Relaxed surfaces of GdIn6GaSe20 (P1)

Miller indices refer to the conventional cell with roughly a = 12.6 Å, b = 8.0 Å, c = 9.4 Å, alpha = 89.9°, beta = 124.0°, gamma = 94.0°. A slab's termination, or an adsorbate's site, needn't be the most stable one. Unless it was free, the lattice is the bulk crystal's, which may come from another functional.

A (20-1) slab (2 Ga, 2 Gd, 12 In and 40 Se atoms, net moment 14 μB), relaxed in r2SCAN+rVV10 with the first 24 atoms held:
56
Lattice="8.0508 0 0 0.925 15.75 0 0 0 25.7501" pbc="T T F"
Ga 3.053 12.651 10.863
In 7.218 12.669 10.891
In 3.853 5.042 11.049
In 7.773 5.055 11.058
Se 4.993 11.213 11.414
Se 4.115 7.529 11.549
Se 1.217 11.171 11.517
Se 5.82 3.375 11.622
Se 8.225 7.514 11.558
Se 1.784 3.524 11.683
Se 2.916 14.839 11.794
Se 6.819 15.002 11.84
Se 0.164 0.976 13.91
Se 4.01 1.689 14.059
Se 7.199 5.227 14.475
Se 2.781 9.204 14.509
Se 6.824 9.163 14.473
Se 3.046 5.631 14.638
Se 4.756 13.215 14.635
Se 8.751 13.236 14.648
Gd 1.322 3.297 14.895
In 5.017 3.92 14.969
In 2.726 11.637 15.183
In 6.77 11.58 15.171
Se 8.283 8.067 7.652
Se 3.927 8.835 7.794
Se 5.89 0.476 8.248
Se 7.16 12.268 8.237
Se 1.833 0.528 8.281
Se 3.821 4.509 8.419
Se 7.825 4.517 8.424
Se 2.987 12.694 8.422
Gd 1.268 10.4 8.774
In 4.973 11.021 8.767
In 1.797 2.94 9.013
In 5.834 2.885 8.969
Se 7.079 8.388 9.629
Se 2.69 7.926 9.687
Se 1.365 15.606 10.134
Se 5.334 15.604 10.059
Se 2.687 0.822 15.902
Se 7.065 1.347 15.907
Se 1.362 8.543 16.341
Se 5.361 8.554 16.304
Ga 3.058 5.605 17.097
In 7.241 5.6 17.125
In 4.816 13.663 17.263
In 8.784 13.669 17.257
Se 5.014 4.174 17.616
Se 1.238 4.106 17.721
Se 0.184 0.4 17.771
Se 4.095 0.414 17.78
Se 2.773 12.122 17.865
Se 6.806 12.055 17.861
Se 2.867 7.788 18.031
Se 6.851 7.94 18.072

A (20-1) slab (2 Ga, 2 Gd, 12 In and 40 Se atoms, net moment 14 μB), relaxed in r2SCAN+rVV10 with the first 16 atoms held:
56
Lattice="8.0508 0 0 0.925 15.75 0 0 0 27.4059" pbc="T T F"
Se 0.164 0.976 13.346
Se 4.01 1.689 13.496
Se 7.199 5.227 13.912
Se 2.781 9.204 13.946
Se 6.824 9.163 13.91
Se 3.046 5.631 14.075
Se 4.756 13.215 14.071
Se 8.751 13.236 14.085
Gd 1.322 3.297 14.332
In 5.017 3.92 14.405
In 2.726 11.637 14.62
In 6.77 11.58 14.607
Se 2.704 0.843 15.344
Se 7.102 1.412 15.346
Se 5.345 8.549 15.726
Se 1.385 8.541 15.797
Se 1.467 0.394 7.559
Se 5.549 0.473 7.583
Se 3.607 4.378 7.786
Se 7.711 4.442 7.825
Se 6.309 11.519 7.876
Se 2.228 11.594 7.971
In 1.617 2.766 8.41
In 5.68 2.859 8.387
Se 6.148 7.77 8.514
Se 2.52 7.892 8.583
In 4.286 9.975 8.704
Gd 8.278 9.672 8.962
Se 4.983 15.519 9.334
Se 0.97 15.379 9.354
Ga 2.339 12.195 10.297
In 3.61 4.951 10.393
In 6.366 12.367 10.353
In 7.679 5.034 10.456
Se 6.995 7.526 10.711
Se 2.885 7.342 10.867
Se 5.637 3.412 11.026
Se 2.483 14.478 10.963
Se 1.572 3.376 11.091
Se 6.446 14.798 11.093
Se 4.274 10.904 11.203
Se 8.46 11.038 11.373
Ga 3.067 5.608 16.542
In 7.245 5.611 16.564
In 4.82 13.664 16.703
In 8.795 13.701 16.676
Se 5.022 4.172 17.051
Se 0.177 0.428 17.222
Se 4.11 0.419 17.215
Se 1.242 4.119 17.159
Se 2.768 12.138 17.299
Se 6.824 12.075 17.298
Se 2.891 7.788 17.48
Se 6.829 7.946 17.509
Se 4.969 10.133 19.805
Se 3.051 9.857 20.788

A (10-1) slab (2 Ga, 2 Gd, 12 In and 40 Se atoms, net moment 14 μB), relaxed in r2SCAN+rVV10 with the first 28 atoms held:
56
Lattice="8.0508 0 0 0.9526 10.6835 0 0 0 33.7809" pbc="T T F"
Se 3.831 0.668 12.798
Se 7.826 0.693 12.796
Se 4.142 4.932 13.599
Se 8.252 4.925 13.615
In 6.798 10.334 14.185
In 2.753 10.388 14.162
In 3.88 2.619 14.64
In 7.801 2.635 14.64
Se 2.809 8.017 15.031
Se 6.851 7.963 15.025
Se 1.811 1.754 16.04
Se 5.847 1.597 16.076
Se 5.373 8.521 16.859
Se 1.413 8.556 16.922
Se 3.073 5.188 17.216
Se 7.226 4.764 17.318
In 5.044 3.989 18.48
Se 2.971 8.896 18.712
Se 6.874 9.056 18.655
Gd 1.35 3.439 18.783
Se 4.038 1.645 19.04
Ga 3.108 6.575 19.229
In 7.273 6.606 19.241
Se 0.192 0.979 19.333
Se 5.048 5.727 20.513
Se 1.272 5.753 20.622
Se 7.13 2.497 20.706
Se 2.732 2.034 21.035
Se 3.935 0.066 8.113
Se 2.853 7.36 8.086
Se 7.063 6.789 8.179
In 4.841 6.165 9.312
Se 5.879 0.463 9.374
Se 2.085 0.381 9.531
Se 3.867 3.805 9.793
Gd 1.197 5.695 9.755
In 7.072 8.702 10.031
Ga 2.92 8.766 10.08
Se 8.241 3.129 10.168
Se 4.874 7.876 11.352
Se 1.087 7.984 11.517
Se 7.032 4.547 11.576
Se 2.665 4.17 11.877
Se 4.845 9.2 21.907
Se 8.858 9.178 21.92
Se 4.168 2.814 22.775
Se 8.293 2.796 22.79
In 2.841 8.274 23.347
In 6.849 8.286 23.355
In 7.942 0.449 23.712
In 3.956 0.468 23.751
Se 6.92 5.93 24.246
Se 2.674 5.937 24.32
Se 2.87 10.284 25.167
Se 6.911 10.26 25.202
Se 0.754 6.464 25.566

A (30-1) slab (3 Ga, 3 Gd, 18 In and 60 Se atoms, net moment 21 μB), relaxed in r2SCAN+rVV10 with the first 42 atoms held:
84
Lattice="8.0508 0 0 0.8973 23.6461 0 0 0 30.9469" pbc="T T F"
Se 1.099 22.021 12.73
Se 5.04 22.038 12.724
In 6.77 9.798 13.142
Se 0.701 11.533 13.073
Se 4.756 11.517 13.055
In 2.726 9.85 13.169
Se 1.089 15.095 13.279
Ga 3.08 3.513 13.41
In 7.246 3.523 13.442
Se 5.345 6.58 13.424
Se 1.385 6.554 13.49
Se 5.02 1.982 13.563
Se 4.935 15.743 13.611
Se 1.245 1.914 13.652
Gd 2.247 17.075 14.84
Se 2.943 5.379 14.884
Se 8.124 19.048 14.942
Se 6.846 5.525 14.972
In 5.942 17.657 15.075
Se 3.629 14.441 15.171
Se 3.971 19.394 15.206
Se 8.027 14.989 15.323
In 0.675 11.33 15.743
In 4.805 11.319 15.731
Se 6.772 9.56 15.845
Se 2.736 9.687 15.944
Se 7.749 22.845 15.975
Se 3.706 22.875 16.021
Se 1.126 13.57 16.872
Se 5.067 13.587 16.867
Se 0.728 3.082 17.215
Se 4.783 3.066 17.197
In 6.798 1.347 17.284
In 2.753 1.399 17.311
Se 1.117 6.644 17.421
Ga 4.005 18.709 17.553
In 8.171 18.719 17.585
Se 2.31 21.749 17.633
Se 6.27 21.775 17.566
Se 5.945 17.177 17.706
Se 4.963 7.292 17.753
Se 2.17 17.109 17.795
Se 5.79 16.326 7.562
Se 3.825 15.845 8.762
Se 8.772 19.67 8.864
Se 4.679 20.017 9.014
In 6.608 18.203 9.063
Se 1.168 23.529 9.109
In 2.841 18.157 9.202
Se 3.963 0.629 9.444
Gd 1.288 1.881 10.801
Se 7.187 3.821 10.766
In 4.995 2.493 10.962
Se 3.622 22.908 11.028
Se 3.004 4.186 11.059
Se 8 23.361 11.093
In 8.684 19.763 11.626
Se 6.724 17.993 11.737
In 4.754 19.755 11.686
Se 6.824 7.651 11.832
Se 2.771 7.688 11.868
Se 2.68 18.152 11.942
Gd 2.291 8.631 18.993
Se 8.196 10.615 18.958
Se 3.825 20.566 19.04
Se 7.758 20.716 19.116
In 6.067 9.163 19.227
Se 4.084 10.895 19.244
Se 3.649 5.976 19.312
Se 8.025 6.471 19.449
In 0.764 2.816 19.851
In 4.846 2.817 19.855
Se 6.834 1.1 20.001
Se 2.805 1.162 20.021
Se 1.138 5.067 21.007
Se 5.058 5.089 21.015
Se 2.12 13 21.361
Ga 4.13 10.146 21.566
In 0.419 10.773 21.621
Se 6.144 8.87 21.82
Se 2.155 8.811 21.941
Se 5.857 13.291 22.063
Se 3.759 12.246 22.81
Se 7.262 12.179 23.497

A (001) slab (2 Ga, 2 Gd, 12 In and 40 Se atoms, net moment 14 μB), relaxed in r2SCAN+rVV10 with the first 23 atoms held:
56
Lattice="8.0508 0 0 0.9803 12.5447 0 0 0 30.9805" pbc="T T F"
Se 0.292 0.966 12.264
In 5.845 4.641 12.332
In 1.801 4.661 12.277
Gd 1.35 10.587 12.701
Se 4.038 9.551 14.187
Se 5.899 3.636 14.638
Se 1.856 3.678 14.603
Se 7.13 11.349 14.701
Se 8.242 9.31 14.874
Se 2.732 11.274 15.265
Se 0.46 5.428 15.499
Se 4.42 5.358 15.482
Se 3.19 0.525 15.88
Se 7.3 0.533 15.897
Se 5.922 7.035 16.317
Se 2.018 6.968 16.472
Se 2.121 3.343 18.161
In 3.908 12.252 18.282
In 7.828 12.264 18.269
Se 3.858 9.574 18.45
Se 7.854 9.59 18.431
Ga 2.155 5.762 18.522
In 6.321 5.792 18.507
Se 0.248 0.441 7.914
Se 2.566 6.936 8.083
Se 6.289 1.552 8.421
Se 0.675 8.271 8.412
Se 2.03 1.763 8.699
Se 3.072 10.632 10.343
In 3.619 6.925 10.412
In 7.837 7.075 10.48
Se 7.843 4.397 10.61
Ga 2.123 0.525 10.703
In 6.26 0.522 10.735
Se 3.839 4.215 10.692
Se 7.224 10.402 10.782
Se 5.691 7.36 12.007
In 5.018 10.726 12.072
Se 4.061 0.857 12.241
Se 1.759 7.388 12.246
Se 6.389 3.117 18.472
In 4.188 3.404 19.768
Se 0.845 0.125 19.896
Se 4.895 0.049 20.024
Se 4.128 6.057 20.039
Se 8.384 6.199 20.077
In 1.817 9.884 20.067
In 5.868 9.877 20.124
Gd 0.428 3.257 20.573
Se 3.131 2.303 21.912
Se 6.427 4.074 22.432
Se 1.97 9.01 22.431
Se 5.743 8.974 22.478
Se 2.169 4.233 22.877
Se 3.863 10.319 22.918
Se 8.179 2.992 23.457
